Relaxed structures: Cmc21 Ge2ON2(110) on P42/nmc ZrO2(100)

2 cells of Ge2ON2(110) on 3 of ZrO2(100), with [001] along [001]; the film is strained by +1.8% and −1.3% in the plane and +0.3% along its normal. The learned potential PET-MAD placed the film on the substrate, for up to three pairs of terminations. DFT then relaxed up to 6 Å on each side of the interface, with the rest of the substrate held and the rest of the film rigid, and the same atoms of each slab alone.

The interface (32 Ge, 32 N, 82 O and 33 Zr atoms), relaxed in r2SCAN+rVV10:
179
Lattice="0 5.2012 0 -10.7875 0 0 0 0 51.2" pbc="T T F"
O -8.991 0.977 6.698
O -5.395 0.977 6.698
O -1.799 0.977 6.698
O -8.99 3.428 6.753
O -5.395 3.428 6.753
O -1.799 3.428 6.753
Zr -7.192 2.107 7.037
Zr -3.596 2.107 7.037
Zr 0 2.107 7.037
Zr -8.989 4.759 8.303
Zr -5.393 4.759 8.303
Zr -1.797 4.759 8.303
O -10.786 0.749 8.557
O -7.19 0.749 8.557
O -3.594 0.749 8.557
O -7.193 3.389 8.59
O -3.597 3.389 8.59
O -0.001 3.389 8.59
O -8.992 4.185 10.367
O -5.396 4.185 10.367
O -1.8 4.185 10.367
O -8.989 1.598 10.521
O -5.393 1.598 10.521
O -1.797 1.598 10.521
Zr -10.785 2.546 10.524
Zr -7.189 2.546 10.524
Zr -3.593 2.546 10.524
Zr -8.99 0 12.209
Zr -5.394 0 12.209
Zr -1.798 0 12.209
O -7.192 1.041 12.209
O -3.596 1.041 12.209
O 0 1.041 12.209
O -7.192 3.642 12.209
O -3.596 3.642 12.209
O 0 3.642 12.209
O -8.99 1.559 14.007
O -5.394 1.559 14.007
O -1.798 1.559 14.007
Zr -7.192 2.601 14.007
Zr -3.596 2.601 14.007
Zr 0 2.601 14.007
O -8.99 4.16 14.007
O -5.394 4.16 14.007
O -1.798 4.16 14.007
Zr -8.99 0 15.805
Zr -5.394 0 15.805
Zr -1.798 0 15.805
O -7.192 1.041 15.805
O -3.596 1.041 15.805
O 0 1.041 15.805
O -7.192 3.642 15.805
O -3.596 3.642 15.805
O 0 3.642 15.805
O -8.99 1.559 17.603
O -5.394 1.559 17.603
O -1.798 1.559 17.603
Zr -7.192 2.601 17.603
Zr -3.596 2.601 17.603
Zr 0 2.601 17.603
O -8.99 4.16 17.603
O -5.394 4.16 17.603
O -1.798 4.16 17.603
Zr -8.99 0 19.401
Zr -5.394 0 19.401
Zr -1.798 0 19.401
O -7.192 1.041 19.401
O -3.596 1.041 19.401
O 0 1.041 19.401
O -7.192 3.642 19.401
O -3.596 3.642 19.401
O 0 3.642 19.401
O -1.783 1.584 21.14
O -5.309 1.535 21.18
O -9.082 1.564 21.195
Zr -7.202 2.566 21.199
Zr -3.548 2.59 21.152
Zr -0.038 2.629 21.179
O -5.514 4.115 21.187
O -8.882 4.154 21.222
O -1.79 4.186 21.231
O -7.202 0.883 22.481
Zr -5.396 0.019 22.922
O -3.693 3.62 22.928
Zr -8.989 0.081 22.996
O -3.522 1.003 23.023
O -10.69 3.676 22.969
O -0.034 1.079 23.085
Zr -1.766 5.015 23.195
O -7.199 3.792 23.334
O -5.635 1.671 24.292
O -8.642 1.741 24.482
Zr -3.509 2.367 24.618
Zr -0.078 2.442 24.719
O -1.841 3.665 24.683
O -1.798 1.203 24.881
Zr -7.05 2.778 24.999
O -4.943 4.205 24.995
O -9.688 4.33 25.152
N -4.478 1.573 26.547
Ge -4.854 5.008 26.575
N -10.201 1.662 26.699
Ge -10.2 5.063 26.692
O -6.575 4.466 26.913
O -0.983 4.372 27.102
N -3.725 4.127 27.718
N -9.157 4.201 27.931
Ge -3.889 2.321 28.082
Ge -9.398 2.391 28.135
Ge -2.161 4.93 28.282
Ge -7.59 4.969 28.336
N -7.707 1.605 28.469
N -2.296 1.536 28.572
O -4.974 1.981 29.435
O -10.322 2.036 29.596
Ge -1.25 2.349 29.843
Ge -6.646 2.363 29.799
N -1.642 4.139 29.85
N -6.925 4.183 29.838
N -6.971 1.566 31.426
N -1.59 1.556 31.458
Ge -7.284 4.955 31.465
Ge -1.891 4.955 31.465
O -8.936 4.553 31.884
O -3.542 4.553 31.884
N -6.206 4.161 32.713
N -0.812 4.161 32.713
Ge -6.372 2.355 32.983
Ge -0.979 2.355 32.983
Ge -10.023 4.963 33.201
Ge -4.63 4.963 33.201
N -10.186 1.562 33.472
N -4.792 1.562 33.472
O -7.438 1.957 34.323
O -2.044 1.957 34.323
Ge -9.104 2.36 34.718
Ge -3.71 2.36 34.718
N -9.428 4.162 34.739
N -4.034 4.162 34.739
N -9.391 1.562 36.348
N -3.998 1.562 36.348
Ge -9.698 4.955 36.369
Ge -4.304 4.955 36.369
O -5.956 4.553 36.788
O -0.562 4.553 36.788
N -8.62 4.161 37.617
N -3.226 4.161 37.617
Ge -8.786 2.355 37.887
Ge -3.392 2.355 37.887
Ge -7.043 4.963 38.105
Ge -1.649 4.963 38.105
N -7.206 1.562 38.376
N -1.812 1.562 38.376
O -9.851 1.957 39.227
O -4.457 1.957 39.227
Ge -6.123 2.36 39.621
Ge -0.73 2.36 39.621
N -6.448 4.162 39.642
N -1.054 4.162 39.642
N -6.435 1.563 41.246
N -1.041 1.563 41.246
Ge -6.774 4.956 41.262
Ge -1.38 4.956 41.262
O -8.46 4.625 41.6
O -3.067 4.625 41.6
N -5.694 4.157 42.517
N -0.3 4.157 42.517
Ge -5.812 2.352 42.769
Ge -0.418 2.352 42.769
Ge -9.479 4.928 43.036
Ge -4.085 4.928 43.036
N -9.654 1.542 43.271
N -4.26 1.542 43.271
O -6.897 1.852 44.103
O -1.503 1.852 44.103
Ge -8.467 2.576 44.097
Ge -3.073 2.576 44.097
N -8.785 4.207 44.522
N -3.391 4.207 44.522

The strained slab of Cmc21 Ge2ON2(110) alone (32 Ge, 32 N and 16 O atoms), relaxed in r2SCAN+rVV10:
80
Lattice="0 5.2012 0 -10.7875 0 0 0 0 32" pbc="T T F"
N -10.072 1.614 7.015
N -4.678 1.614 7.015
O -6.541 4.432 7.447
O -1.147 4.432 7.447
Ge -10.373 5.176 7.431
Ge -4.979 5.176 7.431
N -9.175 4.14 8.257
N -3.781 4.14 8.257
Ge -9.353 2.327 8.492
Ge -3.959 2.327 8.492
Ge -7.628 4.952 8.773
Ge -2.234 4.952 8.773
N -7.744 1.554 9.016
N -2.35 1.555 9.016
O -10.367 2.025 9.934
O -4.973 2.025 9.934
Ge -6.662 2.352 10.273
Ge -1.269 2.352 10.273
N -7.008 4.16 10.293
N -1.615 4.16 10.293
N -6.981 1.561 11.899
N -1.587 1.561 11.899
Ge -7.298 4.958 11.921
Ge -1.904 4.958 11.921
O -8.949 4.556 12.339
O -3.555 4.556 12.339
N -6.219 4.164 13.168
N -0.826 4.164 13.168
Ge -6.386 2.358 13.439
Ge -0.992 2.358 13.439
Ge -10.037 4.966 13.656
Ge -4.643 4.966 13.656
N -10.199 1.565 13.928
N -4.805 1.565 13.928
O -7.451 1.96 14.779
O -2.057 1.96 14.779
Ge -9.117 2.363 15.173
Ge -3.723 2.363 15.173
N -9.441 4.165 15.194
N -4.048 4.165 15.194
N -9.404 1.565 16.803
N -4.011 1.565 16.803
Ge -9.711 4.958 16.825
Ge -4.317 4.958 16.825
O -5.969 4.556 17.243
O -0.575 4.556 17.243
N -8.633 4.164 18.072
N -3.239 4.164 18.072
Ge -8.799 2.358 18.343
Ge -3.405 2.358 18.343
Ge -7.056 4.966 18.56
Ge -1.663 4.966 18.56
N -7.219 1.565 18.831
N -1.825 1.565 18.831
O -9.864 1.96 19.683
O -4.47 1.96 19.683
Ge -6.136 2.363 20.077
Ge -0.743 2.363 20.077
N -6.461 4.165 20.098
N -1.067 4.165 20.098
N -6.448 1.566 21.702
N -1.054 1.566 21.702
Ge -6.787 4.959 21.718
Ge -1.393 4.959 21.718
O -8.473 4.628 22.055
O -3.08 4.628 22.055
N -5.707 4.16 22.973
N -0.314 4.16 22.973
Ge -5.825 2.355 23.225
Ge -0.431 2.355 23.225
Ge -9.492 4.931 23.492
Ge -4.099 4.931 23.492
N -9.667 1.545 23.727
N -4.273 1.545 23.727
O -6.91 1.855 24.559
O -1.516 1.855 24.559
Ge -8.48 2.579 24.553
Ge -3.086 2.579 24.553
N -8.798 4.21 24.978
N -3.405 4.21 24.978
